Relaxed surfaces of CoO2 (Pbcn)

Miller indices refer to the conventional cell with roughly a = 4.2 Å, b = 5.2 Å, c = 4.7 Å. A slab's termination, or an adsorbate's site, needn't be the most stable one. Unless it was free, the lattice is the bulk crystal's, which may come from another functional.

A (110) slab (16 Co and 32 O atoms, net moment 16 μB), relaxed in r2SCAN:
48
Lattice="4.744 0 0 0 6.6115 0 0 0 25.8951" pbc="T T F"
O 0.31 0.131 7.05
O 2.062 3.436 7.05
O 2.74 1.044 7.615
O 4.377 4.349 7.615
Co 3.471 2.756 7.785
Co 3.645 6.061 7.785
O 0.371 2.233 8.484
O 2.001 5.539 8.484
Co 1.186 0.578 8.568
Co 1.186 3.884 8.568
O 2.713 3.141 9.324
O 4.403 6.446 9.324
O 2.009 0.956 10.201
O 0.363 4.262 10.201
Co 3.548 0.245 10.915
O 4.377 1.884 10.913
Co 3.568 3.551 10.915
O 2.739 5.19 10.913
Co 1.188 1.403 11.793
O 1.997 3.064 11.776
Co 1.184 4.708 11.793
O 0.375 6.37 11.776
O 2.744 0.681 12.49
O 4.372 3.987 12.49
O 0.372 1.791 13.405
O 2 5.097 13.405
Co 3.56 1.07 14.103
O 2.747 2.714 14.12
Co 3.556 4.375 14.103
O 4.369 6.02 14.12
O 2.005 0.588 14.982
Co 1.176 2.227 14.981
O 0.367 3.894 14.982
Co 1.196 5.532 14.981
O 4.381 1.516 15.694
O 2.735 4.822 15.694
O 2.031 2.637 16.571
O 0.341 5.943 16.571
Co 3.558 1.894 17.327
Co 3.558 5.2 17.327
O 2.743 0.239 17.411
O 4.373 3.545 17.411
Co 1.273 3.022 18.11
Co 1.099 6.328 18.11
O 0.368 1.429 18.281
O 2.005 4.734 18.281
O 2.682 2.342 18.845
O 4.434 5.647 18.845

A (111) slab (16 Co and 32 O atoms, net moment 20 μB), relaxed in r2SCAN:
48
Lattice="6.2381 0 0 2.6302 6.0658 0 0 0 24.2815" pbc="T T F"
O 2.52 5.365 7.041
O 6.321 5.145 7.337
O 4.429 3.495 7.449
Co 6.126 3.442 7.839
Co 4.891 0.224 7.937
O 1.767 3.063 7.872
O 6.177 1.58 8.043
Co 3.107 4.349 8.378
Co 1.714 1.361 8.518
O 3.586 1.332 8.694
O 4.32 5.641 8.919
O 8.047 5.318 9.313
O 6.092 3.807 9.693
O 3.63 3.579 9.998
O 1.709 1.842 10.216
Co 3.551 1.815 10.494
Co 4.85 4.847 10.535
O 5.367 1.535 10.639
O 3.513 0.032 10.938
Co 6.632 2.802 11.117
Co 7.964 5.827 11.11
O 3.548 5.815 11.413
O 7.895 4.046 11.583
O 5.382 3.818 11.982
O 3.486 2.248 12.299
O 0.973 2.02 12.699
O 5.32 0.251 12.869
Co 0.905 0.238 13.172
Co 2.237 3.264 13.165
O 5.355 6.034 13.344
O 3.501 4.531 13.643
Co 4.018 1.218 13.746
Co 5.317 4.251 13.788
O 7.159 4.224 14.066
O 5.238 2.486 14.283
O 2.776 2.259 14.589
O 0.821 0.748 14.968
O 4.548 0.424 15.362
O 5.283 4.734 15.587
Co 7.154 4.705 15.763
Co 5.762 1.716 15.903
O 2.691 4.485 16.238
Co 3.977 5.842 16.344
Co 2.742 2.624 16.442
O 7.102 3.003 16.409
O 4.44 2.57 16.833
O 2.547 0.92 16.944
O 6.349 0.701 17.241

A (221) slab (28 Co and 56 O atoms, net moment 32 μB), relaxed in r2SCAN:
84
Lattice="6.6115 0 0 -2.4817 10.0136 0 0 0 25.5108" pbc="T T F"
O 5.902 1.209 7.064
O 3.527 0.788 7.816
O 4.746 3.22 7.894
O 0.126 8.4 8.013
Co 5.232 0.063 8.199
O 1.414 1.777 8.199
Co 3.098 2.593 8.245
Co -0.554 9.98 8.238
Co -0.327 2.456 8.311
O 2.485 4.207 8.316
O -2.262 9.195 8.34
O 3.45 6.69 8.545
O 1.017 6.235 9.324
O 5.584 1.273 9.431
O 2.233 8.745 9.388
O 0.18 3.792 9.477
Co 2.748 5.479 9.622
Co 0.578 8.025 9.722
Co 3.869 7.972 9.728
Co -0.555 5.466 9.792
O -1.067 7.219 9.926
O 4.405 4.717 9.962
O -0.16 9.725 9.95
O 3.42 2.248 10.081
O 1.059 1.756 10.925
O 3.136 6.756 10.909
O 2.243 4.264 10.966
O 4.252 9.29 11.03
Co 2.723 0.997 11.217
Co 6.04 0.971 11.222
Co 0.598 3.505 11.273
Co 3.887 3.516 11.301
O 4.365 0.216 11.475
O 5.555 2.739 11.518
O -0.131 5.201 11.471
O 0.962 7.746 11.542
O 3.157 2.268 12.453
O -1.417 7.278 12.459
O -0.245 9.784 12.524
O 4.262 4.811 12.554
Co 0.251 6.519 12.718
Co 3.547 6.504 12.71
Co -1.899 9.028 12.801
Co 1.397 9.013 12.792
O -0.133 0.707 12.957
O 1.893 5.749 12.987
O 0.973 3.251 13.058
O 3.065 8.254 13.052
O 4.261 0.318 14.04
O 5.187 2.779 13.993
O -0.235 5.303 14.035
O 0.687 7.786 13.969
Co 0.243 2.002 14.21
Co 3.532 2.014 14.238
Co 1.407 4.521 14.294
Co 4.701 4.547 14.289
O 1.887 1.254 14.545
O 4.008 6.242 14.481
O 3.071 3.762 14.586
O -1.488 8.777 14.602
O 0.709 3.27 15.43
O 6.337 0.801 15.549
O 1.808 5.807 15.561
O 2.715 8.314 15.585
Co 4.685 0.052 15.719
Co 1.071 7.507 15.788
Co 4.39 7.56 15.783
Co 1.382 0.04 15.888
O 3.949 1.727 16.034
O 5.157 4.246 16.08
O -0.585 6.787 16.123
O 0.631 9.297 16.186
O -1.802 8.842 16.966
O 1.645 1.312 17.195
Co 4.457 3.062 17.199
O 3.911 6.338 17.17
Co 1.032 2.925 17.265
O 2.715 3.741 17.312
Co -1.102 5.456 17.312
Co 2.202 5.552 17.273
O 1.522 7.133 17.498
O 5.995 2.299 17.617
O 0.603 4.731 17.695
O 4.839 4.309 18.446
